Relaxed structures from a DFT study of the etch step (*Si)SiF3 + *Ge-F → *Si + *Ge + SiF4(g) (SiF4 leaving, with a neighbour's F; once the site has reacted with 2 F2; Ge in place of one of the site's Si neighbours) on Si(100)-(2×1), with one F on each dimer atom

They can include metastable forms and reference structures, such as a clean host or a free molecule. Learned potentials proposed many of the starting structures, and made any amorphous part.

A slab (F8GeH16Si54), relaxed in r2SCAN+rVV10 with the first 32 atoms held:
79
Lattice="10.8715 0 0 0 10.8715 0 0 0 25" pbc="T T F"
H 0.81 0.81 6
H 6.24 0.8 6
H 1.91 1.91 6
H 7.35 1.91 6
H 3.52 3.52 6
H 8.96 3.52 6
H 4.63 4.63 6
H 10.07 4.63 6
H 0.8 6.24 6
H 6.24 6.24 6
H 1.91 7.35 6
H 7.35 7.35 6
H 3.52 8.96 6
H 8.96 8.96 6
H 4.63 10.07 6
H 10.07 10.07 6
Si 0 0 6.93
Si 5.44 0 6.93
Si 2.72 2.72 6.93
Si 8.15 2.72 6.93
Si 0 5.44 6.93
Si 5.44 5.44 6.93
Si 2.72 8.15 6.93
Si 8.15 8.15 6.93
Si 4.08 1.36 8.29
Si 9.51 1.36 8.29
Si 1.36 4.08 8.29
Si 6.79 4.08 8.29
Si 4.08 6.79 8.29
Si 9.51 6.79 8.29
Si 1.36 9.51 8.29
Si 6.79 9.51 8.29
Si 8.136 0.015 9.644
Si 5.478 2.678 9.631
Si 10.867 2.735 9.646
Si 2.689 5.464 9.646
Si 5.416 8.157 9.647
Si 10.866 8.158 9.636
Si 8.167 5.416 9.664
Si 2.735 10.856 9.662
Si 4.094 4.057 10.876
Si 1.374 1.386 10.968
Si 1.325 6.827 11.042
Si 6.767 6.78 10.968
Si 9.499 9.527 10.96
Si 6.81 1.344 11.075
Si 9.545 4.079 11.069
Si 4.071 9.479 11.068
Si 0.001 0.027 12.284
Si 2.769 2.773 12.275
Si 5.37 5.392 12.278
Si 8.122 8.159 12.28
Si 8.197 2.713 12.442
Si 5.44 10.826 12.439
Si 0.01 5.476 12.463
Si 2.691 8.126 12.47
Si 4.034 1.374 13.679
Si 6.77 4.118 13.683
Si 3.87 6.487 13.725
Si 9.429 6.858 13.741
Si 1.297 9.579 13.745
Si 9.627 1.371 13.773
Ge 1.692 4.319 13.774
Si 6.775 9.394 13.769
Si 2.24 0.527 14.93
Si 7.605 5.922 14.926
Si 5.749 7.499 14.927
Si 10.351 8.668 14.933
Si 0.649 2.366 14.958
Si 5.411 2.734 14.99
Si 8.639 10.378 14.957
F 6.358 1.792 15.862
F 4.543 3.599 16.009
F 2.653 0.149 16.432
F 7.979 5.526 16.433
F 5.42 7.922 16.434
F 10.735 8.281 16.441
F 0.227 2.67 16.47
F 8.315 10.704 16.488
